Relaxed structures: Pbcn FeAl3Si2(110) on P63/mmc Ru(0001)

1 cell of FeAl3Si2(110) on 12 of Ru(0001), with [1-10] along [1-210]; the film is strained by −0.3% and −4.8% in the plane and +1.6% along its normal. The learned potential PET-MAD placed the film on the substrate, for up to three pairs of terminations. DFT then relaxed up to 6 Å on each side of the interface, with the rest of the substrate held and the rest of the film rigid, and the same atoms of each slab alone.

The interface (36 Al, 12 Fe, 72 Ru and 24 Si atoms), relaxed in r2SCAN+rVV10:
144
Lattice="-4.0487 -7.0126 0 8.0975 -4.6751 0 0 0 38.4" pbc="T T F"
Ru 4.05 -10.131 7.128
Ru 0.001 -7.793 7.128
Ru 2.7 -7.793 7.128
Ru 5.399 -7.793 7.128
Ru -1.349 -5.455 7.128
Ru 1.35 -5.455 7.128
Ru 4.05 -5.455 7.128
Ru 6.749 -5.455 7.128
Ru 0.001 -3.118 7.128
Ru 2.7 -3.118 7.128
Ru 5.399 -3.118 7.128
Ru 1.35 -0.78 7.128
Ru 1.35 -8.571 9.18
Ru 4.049 -8.571 9.18
Ru -2.699 -6.233 9.18
Ru 0 -6.233 9.18
Ru 2.699 -6.233 9.18
Ru 5.399 -6.233 9.18
Ru -1.349 -3.896 9.18
Ru 1.35 -3.896 9.18
Ru 4.049 -3.896 9.18
Ru 6.748 -3.896 9.18
Ru 0 -1.558 9.18
Ru 2.699 -1.558 9.18
Ru 4.048 -10.13 11.331
Ru -0.001 -7.793 11.331
Ru 2.699 -7.793 11.331
Ru 5.398 -7.793 11.331
Ru -1.35 -5.455 11.331
Ru 1.349 -5.455 11.331
Ru 4.048 -5.455 11.331
Ru 6.747 -5.455 11.331
Ru -0.001 -3.118 11.331
Ru 2.699 -3.118 11.331
Ru 5.398 -3.118 11.331
Ru 1.349 -0.78 11.331
Ru 2.687 -10.895 13.466
Ru -1.366 -8.558 13.475
Ru 1.343 -8.568 13.477
Ru 4.034 -8.568 13.49
Ru -2.713 -6.228 13.485
Ru -0.02 -6.224 13.485
Ru 2.689 -6.242 13.477
Ru 5.383 -6.234 13.469
Ru -1.359 -3.892 13.475
Ru 1.342 -3.888 13.471
Ru 4.042 -3.89 13.488
Ru 0.002 -1.551 13.482
Ru 6.748 -5.447 15.548
Ru 4.034 -10.109 15.605
Ru -2.689 -7.769 15.62
Ru -0.005 -7.787 15.589
Ru 2.709 -7.826 15.628
Ru 5.388 -7.815 15.572
Ru 1.355 -5.452 15.569
Ru -1.382 -5.424 15.617
Ru 4.022 -5.421 15.578
Ru -0.015 -3.123 15.594
Ru 2.739 -3.111 15.565
Ru 5.349 -3.127 15.599
Ru 5.387 -6.232 17.553
Ru 1.412 -3.888 17.596
Ru 6.691 -3.93 17.634
Ru 1.296 -8.596 17.665
Ru 2.688 -6.263 17.662
Ru -2.725 -6.175 17.718
Ru -0.008 -6.177 17.7
Ru -1.342 -3.877 17.73
Ru 0.015 -1.554 17.706
Ru 2.721 -1.576 17.704
Ru 4.137 -8.524 18.057
Ru 4.104 -3.915 18.262
Si -0.065 -7.648 19.54
Si 4.148 -6.051 19.543
Si 0.182 -3.171 19.501
Si 3.718 -10.332 19.588
Al 1.513 -5.344 19.65
Al -2.675 -7.679 19.694
Al 6.625 -5.765 19.676
Al 2.435 -8.062 19.796
Al -1.206 -5.297 20.026
Al 2.783 -2.87 20.2
Si 5.177 -3.9 20.65
Si 4.789 -8.355 20.717
Fe -1.135 -7.486 21.585
Fe 5.039 -6.147 21.643
Fe 0.902 -3.953 21.562
Fe 3.015 -9.651 21.694
Al -1.144 -2.848 21.686
Al 0.86 -8.676 21.756
Al -3.012 -6.104 21.774
Al 3.011 -4.951 21.789
Si 0.583 -6.1 22.265
Si 1.19 -1.777 22.3
Al 3.088 -7.418 22.636
Al 6.935 -4.963 22.599
Al -0.616 -8.748 23.809
Si 5.465 -7.22 23.839
Si -1.522 -6.408 23.775
Al -0.464 -4.138 23.783
Si 2.018 -3.781 23.774
Si 1.874 -9.844 23.852
Al 4.353 -9.452 23.876
Al 4.533 -4.893 23.869
Al 0.811 -6.191 24.94
Al 1.037 -1.638 24.941
Si 3.233 -7.504 25.239
Si 6.773 -4.877 25.236
Fe -1.115 -7.44 25.907
Fe 0.908 -3.933 25.906
Fe 2.989 -9.683 26.023
Al 0.938 -8.559 25.968
Al -3.115 -6.229 25.968
Fe 5.017 -6.179 26.026
Al 2.959 -5.059 25.966
Al -1.084 -2.712 25.965
Si -0.809 -5.255 26.672
Si 2.646 -2.576 26.677
Al 4.857 -8.46 26.997
Al 5.14 -3.948 26.997
Si -0.033 -7.28 28.066
Si 0.503 -2.916 28.064
Si 3.429 -10.68 28.185
Al 2.402 -8.354 28.224
Al -2.55 -7.607 28.155
Si 3.929 -6.293 28.183
Al 6.456 -6.02 28.228
Al 1.479 -5.257 28.154
Al -1.122 -5.034 29.163
Al 2.993 -2.734 29.167
Si 4.812 -8.392 29.539
Si 5.215 -3.952 29.538
Fe -1.107 -7.393 30.104
Fe 0.943 -3.902 30.104
Fe 2.974 -9.662 30.251
Fe 5.037 -6.178 30.252
Al -3.122 -6.21 30.537
Al 2.973 -5.055 30.534
Al 0.935 -8.516 30.6
Al -1.052 -2.694 30.604
Si 0.409 -5.918 30.878
Si 1.462 -1.849 30.879
Al 3.395 -7.587 31.349
Al 6.619 -4.772 31.352

The strained slab of Pbcn FeAl3Si2(110) alone (36 Al, 12 Fe and 24 Si atoms), relaxed in r2SCAN+rVV10:
72
Lattice="-4.0487 -7.0126 0 8.0975 -4.6751 0 0 0 25.6" pbc="T T F"
Si 0.058 -7.352 6.738
Si 0.429 -2.891 6.74
Si 3.377 -10.789 6.838
Al 2.542 -8.528 6.778
Al -2.421 -7.59 6.754
Si 3.89 -6.411 6.838
Al 6.266 -6.003 6.78
Al 1.462 -5.156 6.752
Al -0.906 -5.205 8.051
Al 2.77 -2.653 8.053
Si 4.707 -8.352 8.394
Si 5.335 -4.04 8.394
Al 0.973 -8.533 8.922
Al -1.052 -2.69 8.924
Fe -1.094 -7.451 9.048
Al -3.121 -6.27 8.952
Al 2.955 -5.104 8.952
Fe 0.919 -3.938 9.049
Fe 3.012 -9.709 9.157
Fe 5.008 -6.186 9.156
Si 0.684 -6.123 9.811
Si 1.179 -1.733 9.811
Al 3.057 -7.426 10.138
Al 6.962 -5.006 10.136
Al 4.407 -9.521 11.241
Al -0.529 -8.735 11.17
Si -1.534 -6.423 11.181
Al 4.474 -4.885 11.24
Al -0.474 -4.093 11.171
Si 2.03 -3.804 11.182
Si 1.894 -9.818 11.276
Si 5.473 -7.209 11.275
Al 0.83 -6.191 12.379
Al 1.057 -1.638 12.38
Si 3.253 -7.504 12.678
Si 6.793 -4.877 12.675
Fe -1.096 -7.44 13.346
Fe 0.928 -3.933 13.345
Al 0.958 -8.559 13.407
Al -3.096 -6.229 13.407
Al 2.979 -5.059 13.405
Al -1.065 -2.712 13.403
Fe 3.009 -9.684 13.461
Fe 5.037 -6.179 13.465
Si -0.79 -5.255 14.111
Si 2.665 -2.576 14.115
Al 4.877 -8.46 14.435
Al 5.159 -3.948 14.436
Si -0.014 -7.28 15.505
Si 0.522 -2.916 15.503
Si 3.448 -10.68 15.624
Al -2.53 -7.607 15.594
Si 3.948 -6.293 15.622
Al 1.499 -5.257 15.593
Al 2.422 -8.354 15.663
Al 6.475 -6.02 15.667
Al -1.102 -5.034 16.601
Al 3.012 -2.734 16.605
Si 4.831 -8.392 16.977
Si 5.234 -3.952 16.976
Fe -1.088 -7.393 17.543
Fe 0.963 -3.902 17.543
Fe 2.994 -9.662 17.69
Fe 5.057 -6.178 17.691
Al 0.954 -8.517 18.038
Al -3.102 -6.21 17.976
Al 2.992 -5.055 17.972
Al -1.032 -2.694 18.042
Si 0.428 -5.918 18.317
Si 1.481 -1.85 18.317
Al 3.414 -7.587 18.788
Al 6.639 -4.772 18.79

The interface (36 Al, 12 Fe, 72 Ru and 24 Si atoms), relaxed in r2SCAN+rVV10:
144
Lattice="-4.0487 -7.0126 0 8.0975 -4.6751 0 0 0 38.4" pbc="T T F"
Ru 4.05 -10.131 7.192
Ru 0.001 -7.793 7.192
Ru 2.7 -7.793 7.192
Ru 5.399 -7.793 7.192
Ru -1.349 -5.455 7.192
Ru 1.35 -5.455 7.192
Ru 4.05 -5.455 7.192
Ru 6.749 -5.455 7.192
Ru 0.001 -3.118 7.192
Ru 2.7 -3.118 7.192
Ru 5.399 -3.118 7.192
Ru 1.35 -0.78 7.192
Ru 1.35 -8.571 9.244
Ru 4.049 -8.571 9.244
Ru -2.699 -6.233 9.244
Ru 0 -6.233 9.244
Ru 2.699 -6.233 9.244
Ru 5.399 -6.233 9.244
Ru -1.349 -3.896 9.244
Ru 1.35 -3.896 9.244
Ru 4.049 -3.896 9.244
Ru 6.748 -3.896 9.244
Ru 0 -1.558 9.244
Ru 2.699 -1.558 9.244
Ru 4.048 -10.13 11.396
Ru -0.001 -7.793 11.396
Ru 2.699 -7.793 11.396
Ru 5.398 -7.793 11.396
Ru -1.35 -5.455 11.396
Ru 1.349 -5.455 11.396
Ru 4.048 -5.455 11.396
Ru 6.747 -5.455 11.396
Ru -0.001 -3.118 11.396
Ru 2.699 -3.118 11.396
Ru 5.398 -3.118 11.396
Ru 1.349 -0.78 11.396
Ru -1.35 -8.568 13.534
Ru 4.048 -8.555 13.539
Ru -2.718 -6.229 13.536
Ru -0.013 -6.237 13.536
Ru 1.341 -3.898 13.537
Ru 6.729 -3.906 13.54
Ru 1.336 -8.567 13.562
Ru 2.698 -6.234 13.557
Ru 5.386 -6.235 13.557
Ru -1.368 -3.889 13.556
Ru 4.041 -3.903 13.555
Ru -0.024 -1.561 13.553
Ru 1.352 -10.099 15.649
Ru 4.016 -10.115 15.623
Ru -1.365 -5.462 15.641
Ru 1.335 -5.488 15.64
Ru 1.343 -0.789 15.608
Ru 0.023 -7.812 15.69
Ru 2.675 -7.822 15.66
Ru 5.408 -7.778 15.724
Ru 4.061 -5.466 15.705
Ru 6.73 -5.473 15.711
Ru 0.006 -3.135 15.657
Ru 2.707 -3.1 15.66
Ru -2.766 -6.249 17.638
Ru -1.378 -8.529 17.733
Ru 2.661 -6.313 17.719
Ru -0.056 -6.239 17.74
Ru 1.442 -3.958 17.698
Ru 6.718 -3.891 17.744
Ru 4.098 -3.812 17.72
Ru 0.067 -1.592 17.734
Ru 4.046 -8.553 17.755
Ru -1.272 -3.952 17.756
Ru 5.375 -6.235 17.896
Ru 1.421 -8.604 18.403
Si -1.827 -6.4 19.686
Al 3.42 -5.071 19.686
Si 0.614 -3.196 19.662
Al 3.478 -9.807 19.839
Al 7.192 -5.372 19.798
Al 5.631 -8.233 19.859
Al 1.182 -6.332 19.88
Al 3.352 -2.431 19.906
Fe 3.376 -7.412 20.252
Fe 5.338 -3.823 20.256
Fe 1.336 -1.277 20.517
Fe -0.554 -4.861 20.563
Si 1.521 -8.634 20.98
Si 5.158 -6.062 21.103
Al -0.624 -7.271 21.62
Al -0.667 -2.564 21.641
Si 2.39 -10.705 22.399
Al 4.003 -8.649 22.379
Al -3.297 -6.966 22.396
Si 2.908 -6.345 22.404
Al 0.899 -4.712 22.431
Al 3.896 -3.923 22.369
Si -1.651 -5.014 22.595
Si 1.785 -2.309 22.575
Al 1.518 -8.568 23.635
Al 5.216 -6.028 23.659
Si -0.966 -7.041 24.039
Si -0.326 -2.728 24.054
Fe 3.366 -7.323 24.608
Al 1.368 -6.1 24.646
Al 7.43 -4.906 24.635
Fe 5.36 -3.797 24.607
Al 5.408 -8.439 24.676
Al 3.377 -2.585 24.671
Fe -0.64 -4.877 24.778
Fe 1.388 -1.372 24.781
Si 3.109 -9.49 25.448
Si 3.618 -5.101 25.446
Al -2.57 -6.128 25.742
Al 1.26 -3.672 25.737
Si 0.884 -9.768 26.845
Si 4.485 -7.166 26.845
Al -1.277 -8.206 26.922
Al 1.97 -7.476 26.871
Si -0.188 -5.913 26.919
Al 5.927 -5.084 26.875
Al -1.182 -3.588 26.922
Si 0.262 -1.496 26.917
Al 3.292 -9.561 27.968
Al 3.46 -4.981 27.968
Si -2.417 -6.2 28.291
Si 1.124 -3.569 28.284
Fe 3.371 -7.286 28.935
Fe 5.394 -3.778 28.935
Fe -0.633 -4.878 29.047
Fe 1.384 -1.367 29.043
Al 5.402 -8.458 29.138
Al 1.399 -6.063 29.137
Al 7.435 -4.874 29.142
Al 3.359 -2.605 29.135
Si 1.66 -8.636 29.729
Si 5.077 -5.934 29.731
Al -0.829 -7.117 30.057
Al -0.458 -2.655 30.057
Si 2.464 -10.561 31.234
Si 3 -6.198 31.235
Al 3.828 -8.481 31.258
Al -3.197 -7.149 31.302
Si -1.799 -4.974 31.307
Al 0.691 -4.724 31.302
Al 4.12 -3.975 31.255
Si 1.875 -2.422 31.3

The strained slab of Pbcn FeAl3Si2(110) alone (36 Al, 12 Fe and 24 Si atoms), relaxed in r2SCAN+rVV10:
72
Lattice="-4.0487 -7.0126 0 8.0975 -4.6751 0 0 0 25.6" pbc="T T F"
Al 3.043 -9.487 6.826
Al 3.774 -5.236 6.817
Si -2.123 -6.431 7.257
Si 0.876 -3.486 7.254
Al 5.468 -8.506 7.49
Al 1.394 -6.178 7.545
Al 7.451 -5.004 7.542
Al 3.396 -2.64 7.494
Fe 3.415 -7.389 7.878
Fe 5.392 -3.858 7.878
Fe -0.589 -4.962 8.018
Fe 1.398 -1.436 8.019
Si 1.564 -8.653 8.54
Si 5.221 -6.09 8.545
Al -0.593 -7.329 8.946
Al -0.652 -2.62 8.956
Si 2.47 -10.736 9.941
Al 3.983 -8.677 9.909
Si 2.969 -6.349 9.942
Al 3.995 -4.008 9.911
Al -3.193 -7.126 9.991
Al 0.828 -4.772 9.991
Si -1.673 -5.101 10.078
Si 1.822 -2.443 10.079
Al 1.543 -8.61 11.142
Al 5.273 -6.088 11.145
Si -0.918 -7.101 11.476
Si -0.289 -2.788 11.477
Fe 3.404 -7.371 12.127
Fe 5.415 -3.856 12.126
Al 5.448 -8.492 12.164
Al 1.403 -6.161 12.163
Al 7.464 -4.985 12.166
Al 3.421 -2.647 12.166
Fe -0.597 -4.935 12.262
Fe 1.431 -1.43 12.265
Si 3.152 -9.547 12.931
Si 3.66 -5.159 12.93
Al -2.528 -6.186 13.226
Al 1.302 -3.73 13.221
Si 0.927 -9.825 14.328
Si 4.527 -7.224 14.329
Al -1.234 -8.264 14.406
Al 2.013 -7.534 14.355
Si -0.146 -5.971 14.403
Al 5.969 -5.142 14.359
Al -1.139 -3.645 14.406
Si 0.305 -1.554 14.401
Al 3.334 -9.619 15.452
Al 3.502 -5.039 15.451
Si -2.374 -6.258 15.775
Si 1.166 -3.627 15.768
Fe 3.413 -7.344 16.419
Fe 5.437 -3.836 16.419
Fe -0.591 -4.935 16.531
Fe 1.426 -1.425 16.527
Al 5.444 -8.516 16.622
Al 1.441 -6.12 16.621
Al 7.477 -4.932 16.626
Al 3.401 -2.662 16.619
Si 1.702 -8.694 17.213
Si 5.119 -5.991 17.215
Al -0.787 -7.175 17.541
Al -0.416 -2.712 17.541
Si 2.507 -10.619 18.718
Al 3.871 -8.538 18.741
Si 3.042 -6.255 18.719
Al 4.162 -4.033 18.739
Al -3.155 -7.207 18.786
Si -1.756 -5.032 18.791
Al 0.733 -4.782 18.786
Si 1.917 -2.48 18.784
